Relaxed point defects in Lu31CaLiO46 (P1)

Each is one defect in a periodic cell, named by the atoms that it adds and removes. Nearby atoms may have rearranged, and its site needn't be the most stable one. Unless it was free, the lattice is the bulk crystal's, which may come from another functional.

One Lu vacancy (CaLiLu30O46, net moment 1 μB), relaxed in r2SCAN:
78
Lattice="0.0059 10.3749 0.012 0.013 0.012 10.3798 10.418 0.0298 20.7725" pbc="T T T"
Lu 0.013 7.816 2.24
O 0.994 6.648 3.84
O 1.465 3.809 4.178
O 1.403 9.032 6.195
O 1.007 1.47 6.397
O 1.344 6.225 6.676
Lu 0.052 7.809 7.41
Lu 2.252 0.013 7.764
Lu 2.954 5.253 7.822
O 1.347 4.192 8.862
O 3.821 9.392 8.902
O 4.201 3.775 9.029
O 0.98 8.891 9.024
O 1.459 1.363 9.29
O 3.744 6.579 9.391
Lu 5.148 0.039 10.422
Lu 2.63 2.931 10.353
Lu 0.073 5.148 10.413
Lu 5.19 5.211 10.409
Lu 2.602 8.185 10.435
O 3.753 1.405 11.31
O 1.472 6.567 11.396
O 1.069 3.786 11.653
O 4.222 8.889 11.692
O 3.847 4.21 11.842
O 1.326 9.423 11.868
Lu 5.115 2.568 12.642
Li 3.075 10.22 12.614
Lu 2.26 5.195 12.976
Lu 5.136 7.884 13.35
O 3.838 6.208 14.105
O 6.557 9.418 14.124
O 6.194 3.749 14.215
O 4.067 1.588 14.278
O 6.656 6.581 14.577
O 3.783 8.998 14.679
Lu 5.121 0.057 15.51
Lu 2.619 7.464 15.549
Lu 5.203 5.24 15.551
Lu 7.737 8.145 15.59
Lu 2.693 2.411 15.657
O 6.665 1.395 16.576
O 3.756 3.912 16.629
O 4.198 6.692 16.934
O 6.207 8.963 16.933
O 6.553 4.207 17.028
O 3.849 1.082 17.085
Lu 5.224 2.623 17.845
Lu 8.081 5.156 18.128
Lu 7.408 0.058 18.181
Lu 5.203 7.841 18.523
O 9.045 1.076 19.245
O 6.633 6.264 19.324
O 6.222 1.515 19.415
O 8.951 3.93 19.734
O 6.66 9.078 19.762
Lu 10.406 0.047 20.779
Lu 7.789 2.297 20.762
Lu 7.699 7.524 20.862
O 6.673 3.881 21.775
O 8.92 9.06 21.804
O 9.336 1.477 22.052
O 9.05 6.236 22.124
O 6.204 6.713 22.143
O 6.548 1.054 22.246
Lu 8.157 0.061 23.351
Lu 7.431 5.236 23.355
Ca 10.288 2.769 23.618
O 8.986 4.353 24.545
O 9.392 8.936 24.648
O 9.007 1.369 24.952
Lu 7.808 2.971 25.916
Lu 10.408 5.22 25.959
Lu 10.255 10.352 26.087
O 8.937 6.594 27.088
O 9.375 3.744 27.287
O 9.037 9.401 27.464
Lu 10.411 2.642 28.858
